Relaxed structures: In0.375Ga0.625Sb/In0.5Al0.5As on In0.9Ga0.1As(001)

Each layer is strained to the substrate's lattice, and an alloy is one quasirandom cell.

Bulk In0.375Ga0.625Sb, strained in its (001) plane (In0.375Ga0.625Sb), relaxed in r2SCAN+rVV10:
{"group": "Pm", "cell": {"a": 8.546, "b": 8.546, "c": 12.963, "beta": 90.0}, "sites": [["Ga", "1a", 0.5039, 0, 0.0581], ["Ga", "1b", 0.503, 0.5, 0.0584], ["Ga", "1b", 0.5064, 0.5, 0.5669], ["Ga", "1b", 0.9966, 0.5, 0.0588], ["Ga", "2c", 0.2544, 0.2538, 0.8165], ["Ga", "2c", 0.7452, 0.2544, 0.3074], ["Ga", "2c", 0.7463, 0.2538, 0.8168], ["In", "1a", 0.5059, 0, 0.5658], ["In", "1a", 0.9925, 0, 0.5662], ["In", "1a", 0.9977, 0, 0.0591], ["In", "1b", 0.9938, 0.5, 0.5666], ["In", "2c", 0.2541, 0.2552, 0.309], ["Sb", "1a", 0.249, 0, 0.4381], ["Sb", "1a", 0.2619, 0, 0.933], ["Sb", "1a", 0.7393, 0, 0.9301], ["Sb", "1a", 0.7492, 0, 0.4227], ["Sb", "1b", 0.2501, 0.5, 0.9409], ["Sb", "1b", 0.2619, 0.5, 0.4478], ["Sb", "1b", 0.7382, 0.5, 0.4322], ["Sb", "1b", 0.7497, 0.5, 0.938], ["Sb", "2c", 0.5025, 0.261, 0.6938], ["Sb", "2c", 0.5091, 0.2501, 0.1769], ["Sb", "2c", 0.9903, 0.262, 0.1856], ["Sb", "2c", 0.9985, 0.2499, 0.7026]]}

Bulk In0.5Al0.5As, strained in its (001) plane (In0.5Al0.5As), relaxed in r2SCAN+rVV10:
{"group": "C2", "cell": {"a": 12.086, "b": 12.086, "c": 11.356, "beta": 90.0}, "sites": [["Al", "4c", 0.1212, 0.6249, 0.8702], ["Al", "4c", 0.1214, 0.6251, 0.3798], ["Al", "4c", 0.1249, 0.8712, 0.6212], ["Al", "4c", 0.125, 0.3788, 0.6194], ["As", "2a", 0, 0.2498, 0], ["As", "2a", 0, 0.7367, 0], ["As", "2b", 0, 0.2624, 0.5], ["As", "2b", 0, 0.7499, 0.5], ["As", "4c", 0.0064, 0.9939, 0.7397], ["As", "4c", 0.0065, 0.5067, 0.7396], ["As", "4c", 0.2371, 0.7505, 0.7498], ["As", "4c", 0.2435, 0.4934, 0.4901], ["As", "4c", 0.2437, 0.5061, 0.9897], ["As", "4c", 0.25, 0.2501, 0.7295], ["In", "4c", 0.1249, 0.3793, 0.1295], ["In", "4c", 0.1249, 0.8707, 0.1301], ["In", "4c", 0.1293, 0.125, 0.3797], ["In", "4c", 0.1295, 0.125, 0.8703]]}

A superlattice of the two layers (12 Al, 24 As, 15 Ga, 21 In and 24 Sb atoms), relaxed in r2SCAN:
96
Lattice="8.5461 0 0 0 8.5461 0 0 0 36.5014" pbc="T T T"
Ga 8.529 4.333 0.748
Ga 4.293 4.321 0.797
Ga 4.294 8.489 0.774
In 8.528 8.503 0.795
Sb 2.128 4.378 2.29
Sb 6.421 4.352 2.333
Sb 2.245 8.444 2.402
Sb 6.303 8.463 2.447
In 2.181 2.176 3.979
In 6.37 2.174 4.038
Ga 2.173 6.37 4.002
Ga 6.375 6.367 4.012
Sb 0.003 6.402 5.501
Sb 4.271 6.309 5.62
Sb 0.019 2.122 5.688
Sb 4.257 2.239 5.809
In 0.004 4.317 7.347
Ga 4.27 4.326 7.36
In 0.006 8.481 7.356
In 4.271 8.497 7.355
Sb 2.233 4.295 9.009
Sb 6.314 4.293 9.003
Sb 2.139 8.533 9.124
Sb 6.411 8.535 9.117
Ga 2.172 2.175 10.596
Ga 6.376 2.175 10.594
Ga 2.171 6.378 10.603
Ga 6.376 6.378 10.602
Sb 0.001 2.251 12.098
Sb 0.002 6.31 12.072
Sb 4.273 2.132 12.207
Sb 4.271 6.411 12.179
Ga 0.004 4.302 13.743
Ga 4.269 4.291 13.725
In 0.006 8.536 13.714
Ga 4.27 8.522 13.753
Sb 2.151 4.335 15.281
Sb 6.396 4.347 15.263
Sb 2.218 8.48 15.382
Sb 6.331 8.468 15.364
Ga 2.173 6.376 16.94
Ga 6.375 6.375 16.936
In 2.18 2.167 17.023
In 6.371 2.167 16.974
Sb 8.545 6.322 18.436
Sb 4.275 6.389 18.544
Sb 8.525 2.217 18.687
Sb 4.301 2.136 18.798
Al 4.29 4.335 20.225
Al 8.526 4.346 20.203
Al 4.291 8.468 20.223
In 8.521 8.467 20.218
As 2.132 4.313 21.484
As 6.41 4.404 21.567
As 2.244 8.515 21.598
As 6.294 8.422 21.681
In 2.175 2.175 23.047
In 6.374 2.172 23.046
In 2.173 6.377 23.115
Al 6.377 6.378 23.074
As 8.428 6.408 24.443
As 0 2.134 24.525
As 4.276 2.245 24.642
As 4.397 6.293 24.559
Al 4.308 4.298 26.018
In 8.503 4.299 26.016
In 4.311 8.515 26.019
In 8.502 8.515 26.017
As 2.242 4.384 27.383
As 6.293 4.269 27.504
As 2.132 8.441 27.495
As 6.408 0.004 27.617
Al 2.169 6.378 28.84
In 2.173 2.172 28.856
Al 6.375 2.168 28.867
Al 6.376 6.379 28.854
As -0.001 6.29 30.104
As 8.437 2.248 30.217
As 4.273 6.414 30.221
As 4.387 2.13 30.334
Al 4.302 4.302 31.573
Al 8.509 4.303 31.582
Al 4.306 8.515 31.61
In 8.506 8.511 31.568
As 2.144 4.264 32.816
As 2.226 0.014 32.933
As 6.391 4.383 32.943
As 6.313 8.442 33.061
In 2.173 2.179 34.434
In 6.377 2.176 34.438
In 2.169 6.374 34.389
Al 6.378 6.375 34.423
As 8.454 6.325 35.777
As 0.002 2.235 35.927
As 4.365 6.389 35.881
As 4.275 2.146 36.032
